Relaxed structures from a DFT study of one H2O molecule in hydrogenated amorphous carbon (a-C:H) with 36% H (modelled as C96H54)

They can include metastable forms, forms that only their symmetry keeps from distorting, and reference structures, such as a clean host or a free molecule. Many lattices were held, and may come from another functional. Learned potentials proposed many of the starting structures, and made any amorphous part.

A cell of the film with one added H2O (96 C, 56 H and 1 O atoms), relaxed in r2SCAN+rVV10:
153
Lattice="10.5787 -0.1327 0.0461 -0.1333 10.3757 0.0288 0.0463 0.0286 10.0844" pbc="T T T"
C 0.391 3.866 0.123
C 8.761 4.689 0.077
C 3.668 1.173 0.178
C 4.025 6.947 0.17
H 6.412 7.845 0.311
H 5.589 3.578 0.424
H 4.929 6.367 0.369
C 10.242 1.014 0.495
C 2.913 3.519 0.514
C 1.512 6.796 0.458
C 8.547 9.332 0.524
C 8.015 2.488 0.635
C 1.472 3.02 0.647
C 2.825 6.043 0.622
C 0.028 6.368 0.625
H 5.635 0.607 0.765
C 1.248 1.675 0.778
C 7.659 3.95 0.817
C 10.118 4.797 0.807
C 2.518 0.868 0.924
H 7.155 1.862 0.894
C 4.075 8.302 0.904
C 2.643 8.819 0.917
C 9.65 10.015 0.947
H 8.382 8.392 1.047
H 0.648 8.564 1.053
C 9.26 1.927 1.356
C 1.508 7.975 1.38
H 3.011 5.784 1.644
H 10.211 6.71 1.577
H 4.488 4.48 1.653
H 9.83 2.716 1.831
H 7.499 4.302 1.844
H 10.155 9.626 1.827
C 2.441 10.033 1.754
H 4.429 2.755 1.867
C 3.805 3.656 1.865
H 9.988 4.591 1.88
H 4.563 8.268 1.883
H 8.907 1.312 2.192
H 9.054 8.369 2.663
H 1.215 5.435 2.816
C 1.27 7.688 2.877
H 0.208 7.802 3.067
C 2.266 9.92 3.099
C 1.724 6.328 3.17
C 3.411 3.804 3.33
H 6.565 7.926 3.268
H 7.373 6.367 3.384
H 2.239 0.462 3.637
C 8.679 8.083 3.629
C 2.911 6.282 3.772
C 7.367 7.388 3.799
H 3.414 2.861 3.886
H 4.205 8.056 3.907
C 2.044 8.593 3.857
H 5.94 1.22 3.974
H 5.366 2.651 3.957
C 3.383 4.912 4.107
C 3.27 7.689 4.349
O 6.061 2.101 4.355
H 9.546 5.447 4.39
H 9.881 2.874 4.469
H 5.181 6.067 4.563
H 8.157 3.153 4.683
C 9.264 8.399 4.786
C 9.142 3.343 5.137
H 5.61 8.881 5.074
C 10.384 9.306 5.107
C 1.222 8.909 5.196
C 9.365 4.838 5.277
H 1.528 5.403 5.32
C 7.164 7.39 5.329
H 0.58 6.878 5.436
C 3.594 4.976 5.598
C 4.901 5.887 5.607
H 7.097 6.36 5.668
C 10.117 0.024 5.804
C 3.466 7.785 5.948
C 5.965 8.192 5.854
H 5.688 5.256 6.002
C 8.426 7.977 5.952
C 2.116 9.817 5.987
H 4.563 3.035 6.064
C 2.256 5.511 6.112
C 1.008 7.597 6.136
C 0.515 1.147 6.189
C 1.82 0.773 6.273
C 4.854 7.236 6.328
C 8.754 0.123 6.373
C 3.26 9.21 6.403
H 5.628 0.503 6.51
H 0.806 3.245 6.471
C 3.97 3.85 6.468
C 9.224 5.356 6.512
H 2.548 1.498 6.637
C 9.232 2.779 6.575
H 6.779 3.824 6.574
C 2.352 6.929 6.635
C 7.918 9.327 6.614
H 7.354 1.683 6.743
C 0.102 2.472 6.811
H 1.858 4.883 6.908
C 9.182 6.911 6.89
C 8.396 1.49 6.987
C 6.468 9.04 7.081
H 5.756 2.257 7.165
C -0.065 7.776 7.215
H 10.246 8.705 7.317
C 8.76 4.121 7.424
C 5.474 10.209 7.408
C 7.23 4.155 7.513
C 4.007 9.761 7.571
H 6.935 5.193 7.671
H 3.626 0.318 7.807
C 3.801 3.985 7.808
H 8.616 6.891 7.81
C 5.198 7.067 7.868
H 5.482 6.027 8.032
C 5.679 2.247 8.249
C 2.756 6.669 8.184
C 6.37 8.01 8.242
C 0.3 2.294 8.316
H 7.275 7.416 8.259
H 1.348 2.039 8.494
H 10.302 0.078 8.617
C 8.5 1.346 8.57
C 4.353 2.878 8.615
C 3.088 5.089 8.553
C 0.357 7.409 8.583
C 5.927 0.759 8.671
C 6.805 3.273 8.722
C 4.007 7.357 8.706
C 3.804 8.865 8.804
C 9.109 3.834 8.896
C 7.395 0.43 9.022
C 10.002 1.061 9.001
C 10.477 3.359 9.107
C 1.73 7.408 9.113
H 1.748 9.686 9.128
C 8.134 2.64 9.192
C 2.399 8.863 9.436
H 9.015 7.114 9.476
C 10.07 6.936 9.572
C 6.277 8.667 9.658
C 3.71 2.531 9.756
H 6.186 5.116 9.789
C 7.44 9.667 9.755
C 2.95 4.869 9.878
H 8.39 5.684 9.919
C 4.812 9.226 9.933
C 5.02 0.372 10.007
C 6.467 4.082 10.007

A cell of the film with one added H2O (96 C, 56 H and 1 O atoms), relaxed in r2SCAN+rVV10:
153
Lattice="10.5787 -0.1327 0.0461 -0.1333 10.3757 0.0288 0.0463 0.0286 10.0844" pbc="T T T"
C 0.39 3.867 0.129
C 8.763 4.693 0.063
C 3.667 1.172 0.18
C 4.023 6.947 0.173
H 6.411 7.844 0.315
H 5.594 3.585 0.422
H 4.927 6.365 0.373
C 10.238 1.014 0.508
C 2.911 3.519 0.515
C 1.509 6.798 0.458
C 8.544 9.333 0.534
C 8.014 2.496 0.635
C 2.822 6.043 0.622
C 0.026 6.374 0.626
C 1.47 3.022 0.656
H 5.632 0.608 0.768
C 1.247 1.676 0.788
C 7.662 3.962 0.807
C 10.114 4.802 0.802
C 2.518 0.869 0.928
H 7.151 1.878 0.9
C 4.074 8.302 0.906
C 2.642 8.82 0.918
C 9.644 10.017 0.962
H 8.376 8.393 1.057
H 0.647 8.567 1.052
C 9.254 1.932 1.364
C 1.507 7.978 1.379
H 4.483 4.481 1.649
H 3.006 5.782 1.645
H 10.209 6.713 1.579
H 9.825 2.719 1.842
H 7.496 4.312 1.831
H 10.149 9.628 1.842
C 2.439 10.033 1.757
H 4.427 2.761 1.877
C 3.799 3.657 1.861
H 9.974 4.597 1.874
H 4.561 8.27 1.885
H 8.893 1.319 2.197
H 9.055 8.379 2.666
H 1.206 5.439 2.815
C 1.267 7.691 2.877
H 0.205 7.81 3.066
C 2.262 9.92 3.1
C 1.716 6.331 3.17
C 3.4 3.805 3.329
H 6.566 7.95 3.271
H 7.366 6.386 3.361
H 2.243 0.463 3.639
C 8.681 8.087 3.63
H 5.409 3.766 3.811
C 2.901 6.283 3.775
C 7.364 7.401 3.796
H 3.446 2.862 3.882
H 4.202 8.053 3.907
C 2.043 8.594 3.858
O 6.345 3.531 3.96
C 3.368 4.913 4.108
H 6.752 4.351 4.275
C 3.267 7.688 4.349
H 9.566 5.428 4.38
H 10.037 2.885 4.53
H 8.299 3.052 4.608
H 5.175 6.075 4.57
C 9.265 8.398 4.789
C 9.223 3.314 5.134
H 5.609 8.884 5.078
C 10.386 9.304 5.111
C 1.223 8.907 5.198
C 9.38 4.82 5.267
H 1.523 5.4 5.325
C 7.162 7.391 5.326
H 0.583 6.876 5.432
C 3.589 4.974 5.6
C 4.895 5.889 5.614
H 7.095 6.361 5.665
C 10.122 0.019 5.813
C 5.963 8.192 5.854
H 5.678 5.26 6.019
C 3.465 7.784 5.95
C 8.425 7.972 5.952
C 2.119 9.812 5.989
H 4.559 3.035 6.056
C 2.253 5.508 6.116
C 1.008 7.594 6.135
C 0.523 1.138 6.203
C 1.827 0.766 6.281
C 4.852 7.237 6.332
C 8.76 0.116 6.381
C 3.261 9.205 6.405
H 5.63 0.497 6.508
H 0.826 3.23 6.497
C 3.966 3.846 6.467
C 9.225 5.343 6.5
H 2.555 1.489 6.646
C 9.256 2.768 6.581
H 6.788 3.81 6.567
C 2.351 6.928 6.636
C 7.921 9.322 6.619
H 7.366 1.686 6.747
C 0.118 2.459 6.834
H 1.857 4.882 6.913
C 9.18 6.899 6.884
C 8.407 1.485 6.99
C 6.469 9.038 7.083
H 5.755 2.256 7.166
C -0.068 7.768 7.213
H 10.238 8.695 7.313
C 8.77 4.109 7.417
C 5.476 10.207 7.41
C 7.239 4.145 7.505
C 4.009 9.757 7.572
H 6.946 5.185 7.659
H 3.629 0.314 7.808
C 3.8 3.982 7.808
H 8.614 6.872 7.805
C 5.198 7.066 7.871
H 5.483 6.026 8.034
C 2.756 6.668 8.186
C 6.37 8.009 8.245
C 5.681 2.246 8.251
C 0.307 2.282 8.334
H 7.276 7.415 8.262
H 1.353 2.025 8.519
H 10.301 0.07 8.634
C 8.503 1.344 8.576
C 4.353 2.876 8.617
C 3.088 5.088 8.554
C 0.355 7.409 8.582
C 5.928 0.758 8.672
C 6.808 3.271 8.718
C 4.007 7.356 8.708
C 3.805 8.863 8.806
C 9.115 3.83 8.892
C 7.396 0.428 9.025
C 10.003 1.055 9.014
C 10.481 3.353 9.113
C 1.729 7.408 9.113
H 1.749 9.686 9.126
C 8.137 2.639 9.193
C 2.399 8.863 9.436
H 9.014 7.129 9.48
C 10.068 6.945 9.574
C 6.276 8.666 9.661
C 3.708 2.53 9.757
H 6.187 5.119 9.774
C 7.44 9.667 9.76
C 2.946 4.868 9.878
H 8.395 5.686 9.894
C 4.812 9.225 9.935
C 5.02 0.372 10.009
C 6.469 4.087 9.999

A cell of the film with one added H2O (96 C, 56 H and 1 O atoms), relaxed in r2SCAN+rVV10:
153
Lattice="10.5787 -0.1327 0.0461 -0.1333 10.3757 0.0288 0.0463 0.0286 10.0844" pbc="T T T"
C 0.438 3.855 0.142
C 8.799 4.667 0.134
C 3.718 1.166 0.202
C 4.06 6.94 0.197
H 6.446 7.832 0.34
H 4.966 6.362 0.396
C 10.289 0.999 0.503
C 2.967 3.512 0.537
H 5.641 3.52 0.486
C 1.549 6.781 0.484
C 8.594 9.315 0.536
C 1.525 3.009 0.649
C 2.863 6.031 0.648
C 8.06 2.459 0.671
C 0.067 6.348 0.651
H 5.675 0.594 0.795
C 1.301 1.658 0.773
C 10.166 4.776 0.847
C 2.569 0.856 0.945
H 7.205 1.825 0.93
C 7.703 3.918 0.871
C 4.106 8.293 0.931
C 2.671 8.807 0.94
C 9.699 9.998 0.951
H 8.437 8.372 1.057
H 0.68 8.543 1.075
C 9.312 1.904 1.377
C 1.541 7.96 1.406
H 4.548 4.484 1.643
H 10.245 6.695 1.599
H 3.047 5.77 1.671
H 10.212 9.604 1.824
C 2.48 10.02 1.778
H 9.87 2.699 1.853
H 4.51 2.76 1.88
C 3.881 3.655 1.882
H 7.546 4.261 1.902
H 10.057 4.569 1.922
H 4.589 8.26 1.912
H 8.973 1.284 2.216
H 9.085 8.384 2.688
H 1.229 2.504 2.758
H 1.246 5.42 2.863
C 1.304 7.677 2.905
H 0.243 7.796 3.095
C 2.327 9.903 3.125
C 1.756 6.316 3.206
H 6.593 7.96 3.299
C 3.54 3.813 3.357
H 7.384 6.391 3.391
H 2.389 0.444 3.68
O 0.966 2.497 3.696
C 8.708 8.091 3.651
C 2.946 6.274 3.8
C 7.391 7.407 3.819
H 0.673 1.587 3.856
H 3.639 2.882 3.916
H 4.242 8.049 3.935
C 2.084 8.582 3.882
C 3.451 4.915 4.123
H 9.666 2.875 4.442
H 9.47 5.432 4.415
C 3.306 7.68 4.375
H 5.225 6.074 4.594
C 9.296 8.397 4.809
H 7.983 3.207 4.861
H 5.64 8.887 5.108
C 10.417 9.3 5.13
C 9.028 3.347 5.192
C 1.256 8.9 5.223
C 9.308 4.833 5.311
H 1.578 5.38 5.338
C 7.194 7.395 5.35
H 0.615 6.861 5.459
C 3.649 4.976 5.618
C 4.946 5.892 5.637
H 7.13 6.363 5.68
C 10.145 0.016 5.833
C 5.997 8.194 5.882
H 5.738 5.268 6.032
C 3.501 7.779 5.975
C 8.458 7.975 5.976
C 2.142 9.806 6.024
H 4.61 3.032 6.076
C 2.304 5.498 6.131
C 0.537 1.136 6.229
C 1.042 7.581 6.159
C 1.84 0.76 6.321
C 8.783 0.117 6.402
C 4.89 7.236 6.358
C 3.289 9.202 6.434
H 5.659 0.493 6.538
H 0.811 3.242 6.453
C 4.025 3.851 6.487
C 9.233 5.354 6.55
C 9.229 2.776 6.61
H 6.783 3.866 6.647
C 7.95 9.321 6.642
H 2.569 1.488 6.673
C 2.389 6.917 6.657
H 7.372 1.661 6.799
C 0.115 2.476 6.816
H 1.91 4.867 6.926
C 9.211 6.91 6.917
C 8.419 1.48 7.027
C 6.501 9.034 7.11
H 5.809 2.256 7.202
C -0.03 7.764 7.24
H 10.291 8.696 7.346
C 5.508 10.201 7.439
C 8.78 4.121 7.476
C 7.255 4.166 7.585
C 4.039 9.753 7.601
H 3.659 0.31 7.837
C 3.849 3.977 7.828
H 6.973 5.203 7.771
H 8.647 6.903 7.838
C 5.232 7.062 7.896
H 5.514 6.022 8.059
C 2.793 6.659 8.208
C 5.722 2.238 8.285
C 0.329 2.301 8.324
H 7.308 7.408 8.285
C 6.403 8.002 8.271
H 1.379 2.049 8.488
H 10.347 0.079 8.623
C 8.536 1.334 8.602
C 4.396 2.869 8.636
C 3.134 5.08 8.575
C 0.392 7.39 8.607
C 5.965 0.749 8.702
C 4.041 7.35 8.733
C 6.84 3.26 8.774
C 3.837 8.857 8.832
C 9.141 3.826 8.941
C 10.043 1.057 9.014
C 7.433 0.416 9.053
C 10.511 3.356 9.131
C 1.765 7.394 9.138
C 8.172 2.626 9.231
H 1.778 9.673 9.151
H 9.051 7.067 9.492
C 2.43 8.851 9.462
C 10.107 6.903 9.591
C 6.312 8.655 9.687
C 3.758 2.523 9.78
C 7.478 9.652 9.781
C 2.995 4.86 9.9
H 6.203 5.079 9.868
C 5.063 0.362 10.035
H 8.421 5.664 9.994
C 4.846 9.216 9.962
C 6.504 4.047 10.07

A cell of the film with one added H2O (96 C, 56 H and 1 O atoms), relaxed in r2SCAN+rVV10:
153
Lattice="10.5787 -0.1327 0.0461 -0.1333 10.3757 0.0288 0.0463 0.0286 10.0844" pbc="T T T"
C 0.357 3.89 0.136
C 8.725 4.711 0.094
C 3.632 1.195 0.195
C 3.989 6.97 0.187
H 6.376 7.867 0.333
H 5.555 3.595 0.447
H 4.893 6.39 0.386
C 10.208 1.039 0.508
C 2.883 3.544 0.533
C 1.476 6.817 0.474
C 8.515 9.354 0.538
C 2.789 6.065 0.638
C -0.008 6.39 0.641
C 7.98 2.51 0.654
C 1.439 3.046 0.661
H 5.599 0.628 0.785
C 1.211 1.701 0.79
C 7.624 3.973 0.835
C 10.082 4.819 0.822
C 2.475 0.891 0.933
H 7.121 1.884 0.915
C 4.039 8.325 0.921
C 2.607 8.84 0.932
C 9.618 10.038 0.958
H 8.354 8.413 1.061
H 0.612 8.585 1.062
C 9.225 1.948 1.372
C 1.47 7.996 1.394
H 10.174 6.731 1.593
H 4.457 4.514 1.657
H 2.973 5.805 1.662
H 9.796 2.738 1.848
H 10.127 9.648 1.835
C 2.391 10.055 1.763
H 4.419 2.794 1.889
C 3.783 3.686 1.88
H 7.464 4.329 1.861
H 9.954 4.613 1.895
H 4.529 8.292 1.899
H 8.873 1.329 2.205
H 9.009 8.423 2.684
H 1.163 5.458 2.84
C 1.221 7.711 2.89
H 0.159 7.832 3.073
C 2.187 9.944 3.104
C 1.671 6.352 3.192
H 4.463 0.645 3.325
H 6.525 7.989 3.296
C 3.41 3.834 3.35
H 7.318 6.418 3.38
H 2.112 0.488 3.627
C 8.638 8.12 3.646
C 2.859 6.306 3.789
C 7.323 7.433 3.812
H 3.534 2.904 3.908
H 4.161 8.081 3.916
C 1.992 8.617 3.871
C 3.348 4.941 4.118
O 4.904 0.789 4.178
H 9.485 5.462 4.4
C 3.225 7.715 4.359
H 9.794 2.884 4.473
H 5.141 6.099 4.576
H 8.078 3.179 4.72
H 4.316 0.314 4.793
C 9.226 8.423 4.805
H 5.588 8.911 5.093
C 10.345 9.329 5.128
C 9.076 3.359 5.156
C 1.18 8.933 5.214
C 9.309 4.856 5.289
H 1.495 5.425 5.337
C 7.127 7.415 5.343
H 0.547 6.902 5.45
C 3.563 5.004 5.61
C 4.865 5.917 5.62
H 7.061 6.382 5.672
C 10.077 0.047 5.825
C 5.93 8.217 5.871
H 5.656 5.288 6.011
C 3.429 7.811 5.962
C 8.389 7.997 5.969
C 2.077 9.844 6
H 4.519 3.057 6.056
C 2.225 5.535 6.128
C 0.476 1.171 6.203
C 0.971 7.62 6.154
C 1.782 0.802 6.283
C 4.818 7.263 6.344
C 8.717 0.142 6.395
C 3.227 9.237 6.414
H 5.613 0.523 6.534
H 0.761 3.271 6.479
C 3.941 3.876 6.477
C 9.181 5.374 6.526
H 2.511 1.53 6.639
C 9.186 2.798 6.593
H 6.73 3.862 6.6
C 7.883 9.346 6.636
C 2.317 6.954 6.651
H 7.312 1.698 6.77
C 0.06 2.497 6.822
H 1.828 4.908 6.925
C 9.144 6.929 6.905
C 8.356 1.508 7.008
C 6.434 9.059 7.102
H 5.719 2.279 7.185
C 10.476 7.662 7.278
H 10.205 8.723 7.335
C 8.719 4.142 7.442
C 5.443 10.231 7.43
C 7.191 4.181 7.538
C 3.973 9.786 7.587
H 6.9 5.22 7.702
H 3.592 0.343 7.824
C 3.769 4.005 7.819
H 8.579 6.908 7.826
C 5.161 7.089 7.885
H 5.442 6.048 8.046
C 2.721 6.692 8.2
C 0.263 2.319 8.327
C 5.643 2.268 8.27
H 7.239 7.433 8.28
C 6.334 8.029 8.262
H 1.311 2.066 8.502
H 10.267 0.103 8.631
C 8.463 1.368 8.59
C 4.316 2.898 8.63
C 3.057 5.111 8.568
C 0.321 7.429 8.599
C 5.892 0.781 8.693
C 6.767 3.294 8.743
C 3.971 7.38 8.722
C 3.768 8.887 8.82
C 9.072 3.856 8.914
C 7.359 0.451 9.043
C 9.967 1.086 9.015
C 10.442 3.384 9.121
C 1.694 7.428 9.129
H 1.712 9.707 9.144
C 8.098 2.663 9.211
H 8.979 7.135 9.492
C 2.364 8.884 9.451
C 10.034 6.957 9.588
C 6.241 8.687 9.677
C 3.676 2.555 9.775
H 6.145 5.134 9.81
C 7.405 9.688 9.773
C 2.917 4.891 9.893
H 8.353 5.707 9.936
C 4.776 9.248 9.95
C 4.985 0.394 10.026
C 6.43 4.101 10.028
